Computed properties of Ta3Y2S6 (R32)

Ta3Y2S6 was modelled from Ta3In2Se6 (R32; itself a constructed crystal) by replacing Se by S, then replacing In by Y.

Method
PBEsol: plane-wave DFT (our DFT code), gave the structure
HSE06: hybrid DFT (our DFT code), relaxed for itself
PET-MAD-S 1.6: machine-learned potential, relaxed for itself
r2SCAN: meta-GGA DFT (VASP), relaxed for itself

Computing times, on virtual CPUs of a shared Intel Xeon server
Method | k-points | One run
PBEsol (our DFT code) | 6×6×6 | 74 s on 1 CPU
OFR2 (VASP) | 6×6×6 | not given
r2SCAN (VASP) | 6×6×6 | not given
HSE06 (our DFT code) | 6×6×6 | 2.6 min on 6 CPUs
PET-MAD-S 1.6 | n/a | 1.2 s on 1 CPU
One run is the wall time to compute the 11-atom cell from scratch, at fixed geometry with those k-points, plus any analysis of its bands, orbitals and charges, which differs between methods.

The formation energy's elemental references include the S8 molecule. HSE06 tends to make a metal's bands too wide and its moments too large, so a GGA is often nearer to measurement. The density of states is a broadened average over interpolated bands, and can be 20% or more from the value at the Fermi level itself.

Structure
The crystal is trigonal (R32). Its primitive cell in extended XYZ format, in Å:
11
Lattice="2.8858 4.9984 0 -2.8858 4.9984 0 0 -3.3323 6.9776" pbc="T T T"
S -0.947 1.716 5.396
S 1.873 3.32 5.396
S -0.926 4.961 5.396
S -0.926 1.704 1.581
S -0.947 4.948 1.581
S 1.873 3.344 1.581
Y 0 0 3.498
Y 0 6.665 3.48
Ta 0 0 0
Ta 0 0 6.939
Ta 0 6.665 0.039

Properties
Property | PBEsol | HSE06 | PET-MAD-S 1.6 | r2SCAN
Formation energy (eV/atom) | −1.377 | −1.390 | −1.535 | −1.408
Volume per atom (Å³) | 18.30 | 18.65 | 19.00 | 18.92
Bulk modulus (GPa) | n/a | n/a | 112 | n/a
Density of states within 0.4 eV of E_F (states/eV per atom) | 0.58 | 0.52 | n/a | 0.59

It has no band gap in PBEsol, and the states at the Fermi level are mainly Y d and Ta d. It has none in HSE06 either.

Stability
At 0 K, PET-MAD-S 1.6 finds no imaginary vibration in a supercell of 44 atoms.